Relaxed structures: Ti4NbGe3

Films of Ti4NbGe3 with (101) faces were cut to different thicknesses. Each has the bulk's composition, and bare surfaces. Indices refer to the conventional cell of the ordered crystal (I4/mcm). The in-plane lattice was held at the bulk's, and all atoms relaxed.

The (101) surface of Ti4NbGe3 (I4/mcm), 4.5 Å film, relaxed in r2SCAN:
16
Lattice="7.5427 -0.0047 0 -0.8666 7.4928 0 0 0 16.8298" pbc="T T F"
Ti 5.575 5.372 6.904
Ge 7.055 0.306 6.965
Ge 3.302 1.363 7.13
Ti 1.08 6.682 7.218
Nb 3.05 3.961 7.44
Ge 0.245 4.219 7.434
Ti 5.656 2.595 7.56
Ti 1.01 1.902 8.422
Ti 3.941 7.124 8.408
Ti -0.704 6.431 9.27
Ge 4.706 4.807 9.396
Nb 1.901 5.065 9.39
Ti 3.871 2.344 9.612
Ge 2.515 0.171 9.7
Ge 6.305 1.222 9.865
Ti 6.919 3.649 9.926

The (101) surface of Ti4NbGe3 (I4/mcm), 4.5 Å film, relaxed in PBEsol:
16
Lattice="7.4928 0 0 -0.8563 7.4437 0 0 0 16.8298" pbc="T T F"
Ti 5.523 5.353 6.916
Ge 6.998 0.341 7.014
Ge 3.287 1.363 7.145
Ti 1.067 6.646 7.223
Ge 0.244 4.2 7.43
Nb 3.032 3.956 7.454
Ti 5.616 2.609 7.59
Ti 1.018 1.917 8.436
Ti 3.905 7.053 8.393
Ti -0.692 6.361 9.239
Ge 4.68 4.77 9.4
Nb 1.892 5.014 9.376
Ti 3.857 2.324 9.607
Ge 2.494 0.164 9.685
Ge 6.274 1.186 9.816
Ti 6.894 3.618 9.914

The (101) surface of Ti4NbGe3 (I4/mcm), 6.8 Å film, relaxed in r2SCAN:
24
Lattice="7.5427 -0.0047 0 -0.8666 7.4928 0 0 0 19.0881" pbc="T T F"
Ti 5.59 5.371 6.73
Ge 7.078 0.37 7.072
Ge 3.286 1.531 7.082
Nb 3.106 4.131 7.251
Ti 1.048 6.808 7.277
Ti 5.673 2.636 7.492
Ge 0.205 4.303 7.74
Ti 3.823 7.031 8.094
Ti 1.078 1.97 8.606
Ge 4.727 4.763 9.208
Ti 6.799 6.413 9.383
Ge 6.24 1.139 9.544
Nb 2.093 4.953 9.544
Ti 3.874 2.301 9.705
Ge 2.471 0.055 9.88
Ti 6.789 3.598 10.482
Ti 3.96 6.908 10.994
Ge 1.664 3.002 11.348
Ti 0.25 0.751 11.596
Ti 4.056 4.126 11.811
Nb 1.161 5.864 11.837
Ge 5.381 1.883 12.016
Ge 6.101 5.742 12.006
Ti 2.976 0.981 12.358

The (101) surface of Ti4NbGe3 (I4/mcm), 6.8 Å film, relaxed in PBEsol:
24
Lattice="7.4928 0 0 -0.8563 7.4437 0 0 0 19.0881" pbc="T T F"
Ti 5.531 5.339 6.754
Ge 7.037 0.38 7.094
Ge 3.257 1.516 7.111
Nb 3.072 4.103 7.304
Ti 1.049 6.745 7.295
Ti 5.624 2.632 7.511
Ge 0.186 4.277 7.766
Ti 3.812 6.994 8.114
Ti 1.067 1.967 8.619
Ge 4.716 4.747 9.229
Ti -0.726 6.39 9.381
Ge 6.206 1.142 9.544
Nb 2.081 4.92 9.544
Ti 3.862 2.299 9.707
Ge 2.464 0.075 9.859
Ti 6.756 3.575 10.47
Ti 3.944 6.876 10.975
Ge 1.659 2.964 11.322
Ti 0.259 0.735 11.577
Ti 4.012 4.103 11.793
Nb 1.156 5.812 11.784
Ge 5.353 1.881 11.994
Ge 6.058 5.7 11.977
Ti 2.96 0.952 12.335

The (101) surface of Ti4NbGe3 (I4/mcm), 9.0 Å film, relaxed in r2SCAN:
32
Lattice="7.5427 -0.0047 0 -0.8666 7.4928 0 0 0 21.3465" pbc="T T F"
Ti 5.601 5.351 6.775
Ge 7.057 0.329 7.064
Ge 3.284 1.486 7.069
Nb 3.104 4.086 7.241
Ti 1.047 6.776 7.303
Ti 5.657 2.611 7.478
Ge 0.228 4.261 7.651
Ti 3.799 7.009 8.141
Ti 1.076 1.911 8.576
Ge 4.692 4.763 9.249
Ti 6.777 6.409 9.414
Ge 6.239 1.125 9.52
Nb 2.075 4.912 9.474
Ti 3.82 2.299 9.689
Ge 2.462 0.042 9.982
Ti 6.812 3.613 10.28
Ti 3.957 6.946 11.066
Ge 1.631 3.029 11.365
Ti 0.273 0.772 11.657
Ge 5.396 1.941 11.826
Ti 3.992 4.15 11.932
Nb 1.151 5.652 11.872
Ge 6.077 5.797 12.097
Ti 3.017 1.16 12.77
Ti 6.97 3.55 13.206
Ge 2.998 6.303 13.696
Ti 5.978 0.456 13.868
Ti 2.179 3.788 14.043
Nb 0.122 6.478 14.106
Ge 0.809 1.585 14.277
Ge 4.579 2.737 14.282
Ti 5.168 5.208 14.572

The (101) surface of Ti4NbGe3 (I4/mcm), 9.0 Å film, relaxed in PBEsol:
32
Lattice="7.4928 0 0 -0.8563 7.4437 0 0 0 21.3465" pbc="T T F"
Ti 5.54 5.32 6.818
Ge 7.004 0.344 7.097
Ge 3.247 1.474 7.106
Nb 3.059 4.063 7.296
Ti 1.038 6.717 7.346
Ti 5.597 2.613 7.514
Ge 0.21 4.232 7.689
Ti 3.775 6.974 8.171
Ti 1.062 1.909 8.609
Ge 4.661 4.745 9.28
Ti 6.736 6.378 9.418
Ge 6.197 1.122 9.526
Nb 2.051 4.884 9.493
Ti 3.804 2.292 9.701
Ge 2.446 0.061 9.983
Ti 6.767 3.584 10.282
Ti 3.937 6.913 11.065
Ge 1.621 2.993 11.363
Ti 0.264 0.762 11.645
Ge 5.363 1.932 11.82
Ti 3.968 4.119 11.929
Nb 1.16 5.614 11.853
Ge 6.043 5.753 12.067
Ti 3.005 1.145 12.738
Ti 6.929 3.524 13.175
Ge 3.001 6.266 13.657
Ti 5.963 0.441 13.832
Ti 2.173 3.781 14.001
Nb 0.153 6.435 14.051
Ge 0.82 1.579 14.24
Ge 4.557 2.71 14.249
Ti 5.164 5.177 14.528
